Crystal record: SrCaSbI (P4/mmm)

This crystal was derived from SrCaPI (Pmm2; itself a randomly generated crystal) by replacing P by Sb.

Method
The DFT code relaxed the cell in PBEsol, with the DFT code's soft PAW datasets, plane waves to 420 eV, Gaussian smearing of 0.02 eV. That geometry also served for the hybrid HSE06+D4. A copy was also relaxed with the machine-learned potential PET-MAD-S 1.6+D3(BJ).

Computing times, on virtual CPUs of a shared Intel Xeon (Granite Rapids) server
Method | k-points | One run
PBEsol | 5×6×6 | 10 s on 1 CPU
r2SCAN+D3(BJ) | 5×6×6 | 23 s on 1 CPU
HSE06+D4 | 3×4×4 | 2.4 min on 1 CPU
PET-MAD-S 1.6+D3(BJ) | n/a | under 1 s on 1 CPU
One run is the wall time to compute the 4-atom cell from scratch, at fixed geometry with those k-points, plus any analysis of its bands, orbitals and charges, which differs between methods.

Spin-orbit coupling is left out of the properties listed below, though the crystal holds I. The formation energy's elemental references include the I2 molecule.

Structure
The crystal is tetragonal (P4/mmm). Its primitive cell in POSCAR format:
SrCaSbI
1.0
6.3261 0 0
0 4.6683 0
0 0 4.6683
Sb Ca Sr I
1 1 1 1
Direct
0 0.5 0.8091
0.5 0.5 0.8091
0 0 0.309
0.5 0 0.309

Sr has 2 I at 3.16 and 4 Sb at 3.30 Å; Ca has 4 I at 3.30 and 2 Sb at 3.16 Å.

Stability
At 0 K, PBEsol finds no imaginary vibration at the zone centre.

Properties
Property | Method and value
Band gap (eV) | PBEsol gives 0.00, HSE06+D4 gives 0.23
Formation energy (eV/atom) | PBEsol gives −1.297, PET-MAD-S 1.6+D3(BJ) gives −1.543
Volume per atom (Å³) | PBEsol gives 34.47, PET-MAD-S 1.6+D3(BJ) gives 35.13
Bulk modulus (GPa) | PBEsol gives 32, PET-MAD-S 1.6+D3(BJ) gives 35
Shear modulus (GPa) | PET-MAD-S 1.6+D3(BJ) gives 25
Highest TO phonon at Γ (cm⁻¹) | PBEsol gives 167, PET-MAD-S 1.6+D3(BJ) gives 178

It has no band gap in PBEsol.